Relaxed structures from a DFT study of N on As's site in free-standing monolayer arsenene (buckled honeycomb)

They can include metastable forms and reference structures, such as a clean host or a free molecule. Learned potentials proposed many of the starting structures, and made any amorphous part.

A slab (As71N, charge +1, net moment 1 μB), relaxed in rev-vdW-DF2:
72
Lattice="21.5585 0 0 -10.7793 18.6702 0 0 0 17" pbc="T T F"
As 0.216 0.128 7.712
As 3.377 0.127 7.713
As 1.796 2.861 7.706
As 7.098 -0.001 7.85
As 18.054 -0.001 7.848
As 5.406 3.122 7.782
As 8.978 3.12 7.846
As 16.173 3.121 7.846
As 19.746 3.123 7.782
As -3.595 6.223 7.837
As 0.041 6.165 7.822
As 3.551 6.166 7.822
As 7.188 6.222 7.835
As 10.786 12.452 7.843
As 14.367 12.452 7.844
As 12.576 15.544 7.789
As -5.419 15.633 7.842
As 9.012 15.633 7.84
As 10.752 0.004 7.879
As 14.399 0.004 7.879
As 12.576 3.12 7.862
As 10.778 6.227 7.873
As 14.374 6.227 7.873
As -5.391 9.339 7.855
As -1.784 9.325 7.859
As 1.796 9.331 7.858
As 5.377 9.325 7.858
As 8.984 9.339 7.853
As 12.576 9.34 7.871
As -3.601 12.474 7.866
As -0.004 12.459 7.878
As 3.597 12.459 7.878
As 7.194 12.475 7.864
As -1.814 15.58 7.883
As 1.796 15.577 7.89
As 5.406 15.58 7.882
N 1.797 1.029 8.495
As 5.233 1.059 9.189
As 19.918 1.059 9.188
As 0.052 4.014 9.168
As 3.54 4.014 9.167
As 7.168 4.135 9.237
As 17.984 4.135 9.238
As -1.769 7.2 9.233
As 1.796 7.224 9.244
As 5.362 7.199 9.231
As -5.423 13.525 9.245
As 9.016 13.525 9.243
As 12.576 13.49 9.241
As -7.272 16.701 9.183
As 10.865 16.702 9.182
As 8.913 1.04 9.254
As 12.576 1.035 9.272
As 16.239 1.04 9.254
As 10.771 4.129 9.27
As 14.38 4.129 9.271
As 8.966 7.251 9.262
As 12.575 7.251 9.281
As 16.185 7.251 9.264
As -3.593 10.364 9.257
As 0.003 10.357 9.27
As 3.591 10.356 9.269
As 7.186 10.364 9.255
As 10.772 10.373 9.264
As 14.379 10.372 9.266
As -1.806 13.486 9.282
As 1.797 13.48 9.286
As 5.4 13.486 9.281
As -3.627 16.607 9.278
As -0.012 16.596 9.294
As 3.605 16.596 9.293
As 7.22 16.607 9.276

A slab (As161N, charge +1, net moment 1 μB), relaxed in r2SCAN+rVV10:
162
Lattice="32.0565 0 0 -16.0283 27.7618 0 0 0 17" pbc="T T F"
As 10.624 0.005 7.832
As 14.22 0.005 7.806
As 17.809 0.005 7.797
As 21.398 0.005 7.805
As 24.994 0.004 7.831
As 28.601 -0.002 7.848
As 0.221 0.129 7.762
As 3.34 0.129 7.764
As 1.781 2.83 7.76
As -1.783 3.086 7.808
As 5.345 3.086 7.813
As 8.881 3.085 7.828
As 12.449 3.086 7.807
As 16.022 3.087 7.794
As 19.595 3.086 7.794
As 23.169 3.086 7.804
As 26.737 3.085 7.822
As 0.052 6.086 7.839
As 3.511 6.086 7.841
As -3.549 6.152 7.82
As 7.111 6.152 7.826
As 10.668 6.162 7.815
As 14.238 6.167 7.793
As 17.809 6.167 7.786
As 21.38 6.167 7.791
As 24.95 6.162 7.811
As -5.331 9.242 7.8
As -1.754 9.207 7.828
As 1.781 9.218 7.84
As 5.316 9.206 7.831
As 8.893 9.241 7.803
As 12.457 9.249 7.785
As 23.161 9.249 7.784
As 16.025 9.252 7.773
As 19.593 9.252 7.773
As -7.118 12.335 7.777
As -3.549 12.318 7.798
As 0.002 12.317 7.81
As 3.559 12.316 7.811
As 7.11 12.318 7.799
As 10.68 12.335 7.777
As 14.244 12.341 7.769
As 17.809 12.343 7.767
As 21.374 12.341 7.77
As -8.907 15.431 7.775
As -5.343 15.425 7.781
As -1.782 15.417 7.784
As 1.781 15.414 7.785
As 5.344 15.417 7.785
As 8.905 15.426 7.78
As 12.468 15.432 7.774
As 16.029 15.435 7.779
As 19.589 15.435 7.779
As -10.693 18.525 7.796
As -7.138 18.533 7.794
As -3.573 18.516 7.783
As -0.004 18.511 7.774
As 3.565 18.51 7.773
As 7.134 18.516 7.782
As 10.699 18.533 7.793
As 14.255 18.525 7.796
As 17.809 18.527 7.805
As -12.477 21.613 7.82
As -8.935 21.643 7.825
As -5.366 21.612 7.808
As -1.794 21.604 7.784
As 1.78 21.602 7.774
As 5.356 21.605 7.783
As 8.927 21.612 7.808
As 12.496 21.643 7.825
As 16.038 21.613 7.82
As -14.248 24.677 7.809
As -7.162 24.702 7.844
As -3.588 24.693 7.811
As -0.009 24.689 7.789
As 3.57 24.689 7.789
As 7.149 24.693 7.811
As 10.723 24.702 7.844
As -10.732 24.766 7.845
As 14.294 24.766 7.844
As 7.017 -0.001 7.851
N 1.78 1.026 8.559
As 14.245 10.279 9.15
As 17.809 10.279 9.145
As 12.464 13.365 9.148
As 16.028 13.364 9.145
As 19.591 13.364 9.146
As 23.155 13.365 9.148
As 1.781 19.535 9.147
As 5.194 1.048 9.193
As 8.829 1.034 9.209
As 12.434 1.029 9.188
As 16.019 1.026 9.173
As 19.6 1.026 9.173
As 23.185 1.029 9.187
As 26.79 1.035 9.205
As 30.424 1.049 9.19
As 0.053 3.978 9.182
As 3.507 3.979 9.185
As 7.11 4.104 9.212
As 10.676 4.103 9.197
As 14.242 4.107 9.175
As 17.81 4.107 9.169
As 21.377 4.107 9.173
As 24.944 4.103 9.192
As 28.508 4.104 9.206
As -1.751 7.129 9.2
As 5.313 7.13 9.204
As 1.78 7.159 9.229
As 8.893 7.191 9.194
As 12.461 7.193 9.174
As 16.027 7.194 9.159
As 19.593 7.194 9.159
As 23.158 7.193 9.172
As 26.727 7.19 9.189
As -3.55 10.253 9.182
As 0.004 10.262 9.205
As 3.557 10.262 9.206
As 7.112 10.254 9.184
As 10.681 10.278 9.164
As 21.374 10.279 9.15
As 24.939 10.278 9.163
As -5.34 13.358 9.158
As -1.779 13.36 9.173
As 1.781 13.359 9.177
As 5.341 13.36 9.174
As 8.902 13.358 9.157
As -3.563 16.45 9.157
As 0 16.449 9.155
As 3.562 16.449 9.155
As -7.129 16.455 9.155
As 7.125 16.45 9.157
As 10.69 16.455 9.154
As 14.246 16.452 9.159
As 17.809 16.451 9.164
As 21.372 16.451 9.159
As -5.348 19.539 9.171
As -1.784 19.536 9.154
As 5.346 19.536 9.153
As 8.91 19.539 9.17
As 16.027 19.542 9.186
As 19.592 19.542 9.186
As -8.922 19.555 9.178
As 12.483 19.556 9.178
As -7.139 22.63 9.205
As -3.57 22.623 9.176
As -0.002 22.619 9.156
As 3.564 22.619 9.156
As 7.132 22.623 9.175
As 10.701 22.63 9.205
As 17.809 22.63 9.206
As -10.727 22.673 9.201
As 14.289 22.673 9.2
As -8.939 25.72 9.24
As -5.362 25.709 9.209
As -1.789 25.704 9.178
As 1.781 25.702 9.168
As 5.351 25.704 9.179
As 8.924 25.71 9.209
As 12.501 25.721 9.239
As -12.555 25.815 9.186
As 16.116 25.815 9.185

A slab (As71N), relaxed in rev-vdW-DF2:
72
Lattice="21.5585 0 0 -10.7793 18.6702 0 0 0 17" pbc="T T F"
As 0.218 0.126 7.718
As 3.376 0.126 7.718
As 1.796 2.86 7.721
As 5.404 3.119 7.797
As 8.977 3.114 7.847
As 16.174 3.115 7.848
As 19.747 3.12 7.797
As 0.048 6.159 7.85
As 3.545 6.159 7.85
As 7.185 6.217 7.846
As 17.966 6.217 7.848
As 10.784 12.45 7.844
As 14.367 12.45 7.845
As 12.575 15.541 7.793
As -5.421 15.632 7.847
As 9.014 15.633 7.847
As -3.673 18.661 7.849
As 7.266 18.661 7.849
As 12.576 3.112 7.856
As 10.777 6.222 7.866
As 14.375 6.222 7.866
As -5.39 9.335 7.855
As -1.78 9.316 7.874
As 1.797 9.319 7.884
As 5.373 9.317 7.874
As 8.983 9.335 7.854
As 12.576 9.338 7.865
As -0.003 12.445 7.89
As 3.596 12.445 7.89
As -3.601 12.471 7.873
As 7.194 12.471 7.873
As -1.81 15.567 7.884
As 1.797 15.562 7.89
As 5.403 15.567 7.884
As -0.025 18.665 7.875
As 3.618 18.665 7.875
N 1.796 1.036 8.501
As 8.921 1.046 9.241
As 16.231 1.045 9.241
As 5.243 1.058 9.181
As 19.91 1.058 9.18
As 0.054 4.011 9.181
As 3.538 4.011 9.181
As 7.174 4.142 9.234
As 17.977 4.142 9.235
As -1.773 7.203 9.241
As 5.366 7.203 9.24
As 10.774 10.381 9.249
As 14.378 10.381 9.25
As -5.428 13.534 9.238
As 9.022 13.534 9.238
As 12.576 13.498 9.232
As -7.279 16.712 9.178
As 10.872 16.712 9.178
As 12.576 1.043 9.253
As 10.774 4.14 9.251
As 14.377 4.14 9.252
As 1.797 7.227 9.267
As 8.972 7.261 9.25
As 12.576 7.261 9.259
As 16.179 7.261 9.251
As -3.598 10.37 9.252
As 0.001 10.361 9.278
As 3.593 10.361 9.278
As 7.191 10.37 9.252
As -1.807 13.49 9.278
As 1.797 13.484 9.282
As 5.4 13.49 9.278
As -3.622 16.612 9.265
As -0.01 16.601 9.278
As 3.604 16.601 9.278
As 7.216 16.612 9.266

A slab (As161N), relaxed in r2SCAN+rVV10:
162
Lattice="32.0565 0 0 -16.0283 27.7618 0 0 0 17" pbc="T T F"
As 0.219 0.127 7.743
As 3.343 0.127 7.743
As 1.781 2.832 7.743
As 5.35 3.089 7.804
As 8.891 3.086 7.847
As 26.728 3.086 7.848
As 30.269 3.088 7.806
As -3.556 6.156 7.849
As 7.118 6.157 7.847
As -12.475 21.604 7.846
As 16.036 21.604 7.847
As 17.809 24.669 7.804
As -10.728 24.762 7.849
As -8.998 27.756 7.849
As 10.636 0 7.871
As 14.226 -0.002 7.879
As 17.809 -0.001 7.882
As 21.392 -0.002 7.88
As 24.982 0 7.873
As 12.457 3.084 7.865
As 16.025 3.083 7.875
As 19.594 3.083 7.875
As 23.161 3.084 7.866
As 0.052 6.09 7.852
As 3.51 6.09 7.851
As 10.678 6.165 7.868
As 14.243 6.168 7.876
As 17.809 6.168 7.88
As 21.375 6.168 7.877
As 24.941 6.165 7.87
As -5.338 9.246 7.866
As -1.756 9.211 7.873
As 1.781 9.221 7.881
As 5.317 9.211 7.873
As 8.9 9.246 7.865
As 12.463 9.251 7.876
As 16.027 9.253 7.881
As 19.591 9.253 7.882
As 23.155 9.251 7.877
As -7.121 12.336 7.875
As -3.55 12.321 7.88
As 0.003 12.32 7.886
As 3.559 12.32 7.886
As 7.111 12.321 7.88
As 10.683 12.336 7.875
As 14.246 12.34 7.88
As 17.809 12.34 7.882
As 21.373 12.339 7.88
As -8.905 15.427 7.874
As -5.342 15.424 7.882
As -1.781 15.416 7.886
As 1.781 15.414 7.887
As 5.343 15.416 7.887
As 8.903 15.424 7.882
As 12.467 15.427 7.875
As 16.029 15.427 7.876
As 19.59 15.427 7.876
As -10.69 18.516 7.864
As -7.133 18.527 7.879
As -3.568 18.511 7.886
As -0.002 18.506 7.886
As 3.564 18.507 7.887
As 7.13 18.511 7.886
As 10.695 18.527 7.88
As 14.252 18.516 7.865
As 17.809 18.517 7.868
As -8.929 21.636 7.871
As -5.358 21.604 7.884
As -1.788 21.597 7.886
As 1.781 21.595 7.886
As 5.35 21.597 7.886
As 8.919 21.604 7.885
As 12.491 21.636 7.873
As -7.151 24.693 7.879
As -3.579 24.684 7.884
As -0.006 24.681 7.886
As 3.568 24.681 7.886
As 7.141 24.684 7.885
As 10.713 24.693 7.881
As 14.289 24.761 7.85
As 12.56 27.756 7.851
N 1.781 1.028 8.535
As 5.195 1.049 9.171
As 8.826 1.038 9.219
As 12.43 1.032 9.239
As 16.017 1.029 9.247
As 19.601 1.029 9.248
As 23.188 1.032 9.241
As 26.792 1.037 9.221
As 30.424 1.049 9.173
As 0.056 3.973 9.173
As 3.506 3.973 9.172
As 7.107 4.103 9.215
As 10.67 4.104 9.232
As 14.239 4.108 9.244
As 17.809 4.108 9.248
As 21.38 4.108 9.245
As 24.948 4.104 9.234
As 28.511 4.103 9.216
As -1.75 7.125 9.221
As 5.312 7.125 9.221
As 1.781 7.152 9.247
As 8.889 7.188 9.233
As 12.458 7.192 9.246
As 23.161 7.193 9.247
As 26.729 7.188 9.234
As -3.547 10.248 9.241
As 7.109 10.248 9.24
As 10.677 10.277 9.244
As 24.941 10.277 9.245
As -5.338 13.357 9.248
As 8.9 13.357 9.248
As 12.462 13.369 9.248
As 23.156 13.369 9.248
As -7.13 16.461 9.247
As 10.692 16.461 9.248
As 14.247 16.461 9.244
As 17.809 16.462 9.245
As 21.371 16.462 9.243
As -8.927 19.566 9.238
As 12.488 19.566 9.24
As 16.028 19.554 9.232
As 19.59 19.554 9.232
As 17.809 22.64 9.214
As -10.733 22.684 9.218
As 14.295 22.684 9.22
As -8.943 25.728 9.244
As 12.505 25.728 9.246
As -12.558 25.823 9.171
As 16.12 25.824 9.172
As 16.025 7.194 9.251
As 19.593 7.194 9.251
As 0.005 10.255 9.254
As 3.557 10.255 9.254
As 14.243 10.281 9.251
As 17.809 10.282 9.254
As 21.375 10.281 9.251
As -1.778 13.354 9.256
As 1.781 13.353 9.257
As 5.339 13.354 9.256
As 16.027 13.371 9.251
As 19.591 13.371 9.251
As 0 16.447 9.257
As 3.562 16.447 9.257
As -3.563 16.451 9.256
As 7.125 16.451 9.256
As -5.352 19.545 9.255
As -1.785 19.538 9.256
As 1.781 19.536 9.257
As 5.347 19.538 9.257
As 8.914 19.545 9.256
As -7.145 22.638 9.251
As -3.574 22.628 9.255
As -0.004 22.623 9.257
As 3.566 22.623 9.257
As 7.136 22.628 9.257
As 10.706 22.638 9.253
As -5.368 25.715 9.252
As -1.794 25.709 9.255
As 1.781 25.707 9.256
As 5.355 25.709 9.256
As 8.93 25.715 9.253

A slab (As71N, charge -1, net moment 1 μB), relaxed in rev-vdW-DF2:
72
Lattice="21.5585 0 0 -10.7793 18.6702 0 0 0 17" pbc="T T F"
As 0.198 0.114 7.706
As 3.395 0.115 7.707
As 1.797 2.883 7.705
As 5.398 3.116 7.829
As 19.753 3.116 7.824
As -1.779 9.301 7.85
As 16.16 9.33 7.849
As 12.576 15.549 7.825
As 10.741 0.002 7.859
As 14.41 0.002 7.857
As 8.969 3.114 7.876
As 12.575 3.121 7.857
As 16.182 3.114 7.871
As 0.051 6.149 7.859
As 3.543 6.149 7.862
As 7.182 6.21 7.874
As 10.784 6.226 7.896
As 14.366 6.226 7.892
As 17.97 6.21 7.867
As 1.797 9.299 7.873
As 5.372 9.301 7.855
As 8.991 9.33 7.855
As 12.575 9.329 7.892
As -0.005 12.444 7.868
As 3.599 12.444 7.87
As -3.614 12.48 7.851
As 7.207 12.479 7.855
As 10.788 12.457 7.87
As 14.363 12.458 7.868
As -5.428 15.64 7.862
As -1.828 15.577 7.876
As 1.797 15.566 7.872
As 5.421 15.577 7.877
As 9.021 15.639 7.863
As -3.682 18.664 7.866
As 7.275 18.663 7.863
N 1.796 1.037 8.452
As 5.217 1.041 9.191
As 8.934 1.033 9.25
As 12.576 1.037 9.226
As 16.218 1.034 9.246
As 19.935 1.042 9.188
As 0.083 3.998 9.186
As 3.509 3.998 9.189
As -1.769 7.221 9.24
As 5.362 7.221 9.246
As -3.593 10.372 9.217
As -0.006 10.356 9.249
As 7.186 10.372 9.223
As -5.41 13.527 9.242
As 9.004 13.528 9.245
As -7.276 16.743 9.189
As 10.869 16.743 9.188
As 7.166 4.138 9.265
As 10.779 4.131 9.266
As 14.373 4.131 9.263
As 17.985 4.139 9.259
As 1.796 7.223 9.274
As 8.967 7.27 9.265
As 12.576 7.261 9.295
As 16.185 7.27 9.259
As 3.598 10.356 9.252
As 10.764 10.382 9.262
As 14.389 10.382 9.259
As -1.814 13.487 9.251
As 1.796 13.483 9.256
As 5.406 13.487 9.253
As 12.576 13.506 9.26
As -3.626 16.614 9.278
As -0.012 16.608 9.255
As 3.605 16.608 9.255
As 7.219 16.615 9.277

A slab (As161N, charge -1, net moment 1 μB), relaxed in r2SCAN+rVV10:
162
Lattice="32.0565 0 0 -16.0283 27.7618 0 0 0 17" pbc="T T F"
As 3.345 0.113 7.718
As 1.772 2.841 7.721
As 10.625 0.004 7.757
As 14.236 0.002 7.762
As 17.817 0.004 7.802
As 21.395 0.003 7.835
As 0.2 0.114 7.754
As 5.337 3.083 7.761
As 8.878 3.085 7.762
As 12.457 3.091 7.758
As 16.031 3.089 7.8
As 19.602 3.088 7.838
As 30.269 3.082 7.844
As 0.043 6.078 7.841
As 3.504 6.08 7.801
As 7.109 6.15 7.772
As 10.68 6.168 7.782
As 14.245 6.174 7.814
As 17.816 6.172 7.848
As -1.763 9.197 7.846
As 1.775 9.205 7.823
As 5.315 9.201 7.781
As 8.903 9.244 7.773
As 12.468 9.251 7.819
As -0.003 12.312 7.826
As 3.557 12.315 7.802
As 7.119 12.328 7.789
As 10.689 12.341 7.818
As -1.789 15.412 7.824
As 1.779 15.41 7.804
As 5.349 15.418 7.804
As 8.911 15.428 7.827
As -7.14 18.516 7.845
As -3.576 18.504 7.817
As -0.006 18.502 7.791
As 3.57 18.506 7.796
As 7.139 18.512 7.828
As -8.947 21.635 7.836
As -5.368 21.601 7.807
As -1.792 21.595 7.786
As 1.785 21.597 7.785
As 5.361 21.601 7.821
As -7.171 24.695 7.801
As -3.585 24.684 7.774
As -0.001 24.683 7.779
As 3.575 24.686 7.81
As 17.802 24.671 7.849
As -10.745 24.759 7.833
As -9.013 27.757 7.786
As 24.997 0.006 7.871
As 28.595 -0.002 7.887
As 23.171 3.09 7.859
As 26.739 3.083 7.885
As 28.503 6.146 7.875
As 21.384 6.171 7.879
As 24.943 6.164 7.891
As 23.157 9.248 7.898
As 26.714 9.239 7.869
As 16.031 9.257 7.853
As 19.598 9.256 7.884
As -3.561 12.321 7.85
As 14.251 12.345 7.86
As 17.813 12.346 7.889
As 21.373 12.341 7.904
As 24.932 12.334 7.887
As -5.35 15.418 7.859
As 12.474 15.433 7.86
As 16.035 15.435 7.896
As 19.586 15.432 7.907
As 23.146 15.425 7.888
As 10.701 18.526 7.857
As 14.261 18.522 7.881
As 17.808 18.519 7.906
As 21.356 18.515 7.873
As 8.931 21.609 7.863
As 12.505 21.642 7.886
As 16.039 21.613 7.901
As 19.571 21.61 7.881
As 7.153 24.689 7.854
As 10.731 24.702 7.894
As 14.297 24.763 7.894
N 1.781 1.028 8.506
As 5.188 1.04 9.127
As 8.84 1.032 9.13
As 12.43 1.029 9.114
As 3.495 3.97 9.134
As 7.108 4.101 9.146
As 10.67 4.097 9.134
As 5.315 7.137 9.147
As 8.885 7.19 9.142
As 7.108 10.249 9.138
As -0.004 22.624 9.149
As -5.368 25.724 9.142
As -1.796 25.713 9.137
As 16.007 1.021 9.153
As 19.597 1.021 9.192
As 23.18 1.028 9.216
As 26.78 1.029 9.249
As 30.443 1.037 9.204
As 0.083 3.97 9.176
As 14.228 4.097 9.158
As 17.802 4.101 9.197
As 21.378 4.099 9.229
As -1.741 7.139 9.221
As 1.789 7.152 9.208
As 12.45 7.187 9.179
As 16.018 7.19 9.208
As 19.588 7.19 9.241
As -3.54 10.253 9.217
As 0.009 10.252 9.201
As 3.565 10.25 9.169
As 10.665 10.271 9.171
As 14.237 10.275 9.213
As 17.804 10.278 9.244
As -5.326 13.359 9.236
As -1.773 13.356 9.203
As 1.785 13.351 9.178
As 5.342 13.351 9.165
As 8.89 13.351 9.178
As 12.454 13.365 9.215
As 3.561 16.449 9.168
As 7.121 16.447 9.19
As -7.122 16.471 9.234
As -3.557 16.456 9.205
As 0.004 16.452 9.173
As 10.683 16.461 9.216
As -1.78 19.542 9.165
As 1.78 19.537 9.154
As 5.34 19.536 9.182
As 8.909 19.541 9.219
As -8.917 19.571 9.212
As -5.348 19.551 9.192
As 12.48 19.562 9.237
As -7.143 22.645 9.183
As -3.573 22.634 9.155
As 3.558 22.621 9.172
As 7.13 22.627 9.215
As -10.713 22.686 9.216
As -8.937 25.736 9.191
As 1.775 25.706 9.166
As 5.347 25.709 9.201
As 8.926 25.718 9.244
As -12.546 25.849 9.174
As 16.12 25.848 9.208
As 24.944 4.098 9.251
As 28.519 4.102 9.255
As 23.16 7.189 9.265
As 26.734 7.192 9.251
As 21.373 10.278 9.267
As 24.951 10.276 9.257
As 16.022 13.366 9.252
As 19.588 13.369 9.272
As 23.16 13.371 9.266
As 14.24 16.464 9.25
As 17.807 16.462 9.28
As 21.376 16.47 9.262
As 16.023 19.554 9.27
As 19.598 19.557 9.26
As 10.706 22.636 9.253
As 17.814 22.649 9.265
As 14.281 22.68 9.263
As 12.506 25.73 9.282
